Relaxed point defects in ZnH2C4O4 (C2/c)

Each is one defect in a periodic cell, named by the atoms that it adds and removes. Nearby atoms may have rearranged, and its site needn't be the most stable one. Unless it was free, the lattice is the bulk crystal's, which may come from another functional.

Cu in place of one Zn atom (C32CuH16O32Zn7, charge +1), loosely relaxed in HSE06:
88
Lattice="8.2414 -5.2958 -0.0401 8.2414 5.2958 -0.0401 -2.8073 0 10.9984" pbc="T T T"
C 9.878 -4.006 0.313
H 8.939 -3.472 0.296
C 5.701 -1.693 0.312
C 13.905 -1.54 0.307
H 4.729 -1.211 0.266
H 12.944 -1.043 0.27
C 9.78 1.121 0.346
H 8.819 1.619 0.32
O 6.838 -3.567 1.206
C 5.796 -2.823 1.267
O 2.76 -0.575 1.292
O 11.05 -0.61 1.301
C 9.942 -0.001 1.297
C 1.777 0.196 1.307
O 6.919 2.01 1.306
C 5.838 2.659 1.326
O 4.863 -2.996 2.085
O 8.992 -0.324 2.067
O 0.858 0.015 2.185
O 4.916 2.408 2.161
Cu 7.544 -4.54 2.711
Zn 3.421 -1.807 2.719
Zn 11.653 -1.805 2.692
Zn 7.539 0.801 2.709
O 14.223 0.015 3.242
O 10.219 -2.999 3.331
O 6.076 -0.322 3.347
O 10.161 2.404 3.254
O 4.017 -0.603 4.105
O 12.31 -0.568 4.115
C 5.124 0.006 4.112
C 13.297 0.196 4.112
O 8.169 1.992 4.129
C 9.246 2.646 4.099
O 8.255 -3.59 4.231
C 9.297 -2.846 4.165
C 5.2 -4.007 5.108
C 9.396 -1.733 5.139
C 1.178 -1.555 5.121
H 2.136 -1.053 5.149
C 5.29 1.131 5.06
H 6.248 1.635 5.076
H 6.152 -3.496 5.154
H 10.385 -1.296 5.234
H 7.374 -1.636 5.742
C 8.372 -1.223 5.814
H 11.479 1.119 5.795
C 4.184 -3.653 5.886
H 3.351 1.002 5.859
C 4.304 1.516 5.864
H 7.468 3.635 5.851
C 8.429 4.134 5.877
C 8.552 -0.056 6.722
O 9.667 0.532 6.723
O 5.415 -1.896 6.821
C 4.471 2.641 6.815
O 5.541 3.308 6.768
C 4.336 -2.545 6.861
C 0.347 -0.034 6.869
O 1.454 0.571 6.869
O 7.591 0.313 7.452
O -0.615 0.295 7.621
O 3.542 2.905 7.63
O 3.398 -2.306 7.667
Zn 6.137 -0.723 8.205
Zn 10.186 1.782 8.16
Zn 6.135 4.497 8.211
Zn 2.09 1.782 8.266
O 8.875 -2.304 8.743
O 12.884 0.297 8.795
O 8.731 2.902 8.785
O 4.68 0.309 8.952
C 7.931 -2.557 9.537
O 6.854 -1.906 9.578
C 11.93 -0.019 9.563
O 10.827 0.594 9.569
C 7.801 2.643 9.6
O 6.729 3.307 9.645
C 3.725 -0.053 9.693
O 2.618 0.55 9.712
C 8.071 -3.672 10.505
H 4.889 -1.685 10.607
C 3.907 -1.23 10.588
H 8.921 1.012 10.571
H 0.763 1.075 10.568
C 7.964 1.519 10.553
H 4.815 3.658 10.591
C 3.852 4.152 10.558

Cu in place of one Zn atom (C32CuH16O32Zn7, atomic moments summing to 1 μB), relaxed in HSE06:
88
Lattice="8.2414 -5.2958 -0.0401 8.2414 5.2958 -0.0401 -2.8073 0 10.9984" pbc="T T T"
C 9.869 -4.1 0.323
H 8.901 -3.619 0.288
C 5.704 -1.613 0.338
C 13.908 -1.53 0.313
H 4.749 -1.104 0.308
H 12.944 -1.041 0.271
C 9.787 1.117 0.335
H 8.824 1.609 0.3
O 6.864 -3.47 1.22
C 5.822 -2.762 1.269
O 2.862 -0.593 1.281
O 11.047 -0.637 1.273
C 9.955 -0.006 1.285
C 1.799 0.082 1.314
O 6.919 2.018 1.298
C 5.832 2.659 1.321
O 4.867 -2.991 2.068
O 9.008 -0.306 2.067
O 0.866 -0.169 2.126
O 4.9 2.385 2.128
Cu 7.538 -4.6 2.708
Zn 3.44 -1.827 2.702
Zn 11.639 -1.83 2.716
Zn 7.539 0.805 2.709
O 10.208 -2.991 3.349
O 14.214 -0.17 3.291
O 10.177 2.387 3.291
O 6.075 -0.308 3.352
O 4.035 -0.636 4.146
O 12.219 -0.595 4.137
C 5.128 -0.008 4.133
C 13.282 0.081 4.103
O 8.159 2.017 4.121
C 9.244 2.661 4.098
O 8.213 -3.475 4.198
C 9.254 -2.765 4.15
C 5.207 -4.1 5.094
H 6.173 -3.615 5.122
C 9.38 -1.616 5.08
C 1.172 -1.529 5.106
H 10.335 -1.106 5.107
H 2.136 -1.039 5.148
C 5.292 1.115 5.084
H 6.254 1.607 5.12
H 7.411 -1.671 5.818
C 8.376 -1.181 5.833
H 3.33 1.035 5.825
H 11.486 1.096 5.782
C 12.445 1.596 5.825
H 7.442 3.689 5.793
C 8.409 4.172 5.837
C 4.293 1.529 5.857
C 8.54 -0.024 6.745
O 9.635 0.601 6.725
C 4.371 -2.591 6.827
O 5.459 -1.956 6.802
C 0.337 -0.009 6.839
O 1.441 0.597 6.849
C 4.456 2.651 6.809
O 5.538 3.298 6.778
O 7.587 0.312 7.504
O 3.431 -2.317 7.625
O -0.621 0.305 7.602
O 3.519 2.932 7.608
Zn 6.136 -0.775 8.207
Zn 10.212 1.812 8.162
Zn 6.135 4.505 8.208
Zn 2.06 1.812 8.257
O 8.841 -2.317 8.792
O 12.894 0.305 8.813
O 8.75 2.93 8.809
O 4.686 0.313 8.909
C 7.903 -2.589 9.592
O 6.814 -1.954 9.615
C 11.937 -0.008 9.578
O 10.833 0.599 9.571
C 7.814 2.651 9.611
O 6.734 3.3 9.641
C 3.735 -0.02 9.672
O 2.64 0.605 9.695
H 4.867 -1.664 10.603
C 3.902 -1.175 10.585
H 8.943 1.036 10.594
H 0.789 1.106 10.645
C 7.98 1.529 10.562
C -0.173 1.6 10.597
H 4.829 3.69 10.625
C 3.862 4.174 10.58

Cu in place of one Zn atom (C32CuH16O32Zn7, charge -1), loosely relaxed in HSE06:
88
Lattice="8.2414 -5.2958 -0.0401 8.2414 5.2958 -0.0401 -2.8073 0 10.9984" pbc="T T T"
C 9.795 -4.196 0.327
H 8.816 -3.733 0.306
C 5.667 -1.518 0.332
C 13.92 -1.524 0.318
H 4.71 -1.016 0.289
H 12.957 -1.033 0.28
C 9.805 1.116 0.329
H 8.842 1.608 0.288
O 6.87 -3.334 1.214
C 5.81 -2.682 1.251
O 11.042 -0.654 1.264
O 2.881 -0.613 1.289
C 1.731 -0.055 1.284
C 9.958 -0.012 1.281
O 6.921 2.004 1.291
C 5.833 2.646 1.307
O 4.837 -2.974 2.025
O 0.783 -0.432 1.997
O 9.009 -0.293 2.067
O 4.883 2.353 2.083
Cu 7.537 -4.534 2.706
Zn 3.428 -1.835 2.692
Zn 11.651 -1.84 2.723
Zn 7.54 0.807 2.709
O 6.069 -0.292 3.35
O 10.2 2.354 3.332
O 10.244 -2.981 3.387
O 14.292 -0.428 3.416
O 12.196 -0.619 4.131
C 13.343 -0.055 4.132
C 5.121 -0.01 4.137
O 8.16 2.005 4.125
C 9.249 2.647 4.108
O 8.21 -3.336 4.197
C 9.271 -2.686 4.16
O 4.039 -0.656 4.154
C 5.28 -4.197 5.089
H 6.257 -3.729 5.107
C 1.161 -1.524 5.099
C 9.41 -1.525 5.082
H 2.123 -1.033 5.137
H 10.367 -1.022 5.126
C 5.275 1.117 5.089
H 6.238 1.609 5.13
H 7.442 -1.603 5.792
C 8.399 -1.102 5.837
H 3.304 1.044 5.802
H 11.553 1.056 5.767
C 12.521 1.539 5.809
H 7.431 3.701 5.772
C 8.397 4.184 5.823
C 4.268 1.532 5.85
C 4.439 -2.634 6.789
O 5.529 -1.995 6.789
C 0.311 0.006 6.817
C 8.541 0.024 6.779
O 1.409 0.627 6.83
O 9.628 0.667 6.773
C 4.422 2.658 6.8
O 5.517 3.283 6.805
O 3.49 -2.33 7.574
O -0.643 0.306 7.594
O 7.59 0.324 7.562
O 3.467 2.959 7.573
Zn 6.136 -0.796 8.208
Zn 1.997 1.857 8.23
Zn 10.272 1.855 8.184
Zn 6.135 4.501 8.209
O 8.781 -2.329 8.839
O 4.675 0.322 8.849
O 12.912 0.307 8.821
O 8.804 2.958 8.839
C 7.832 -2.629 9.624
O 6.741 -1.993 9.627
C 3.726 0.028 9.636
C 11.96 0.007 9.599
O 10.863 0.629 9.586
O 2.64 0.674 9.644
C 7.85 2.658 9.615
O 6.755 3.285 9.613
H 4.83 -1.6 10.621
C 3.873 -1.098 10.577
H 8.968 1.046 10.613
C -0.255 1.545 10.608
C 8.003 1.534 10.565
H 4.843 3.701 10.643
C 3.877 4.183 10.592
H 0.713 1.066 10.655
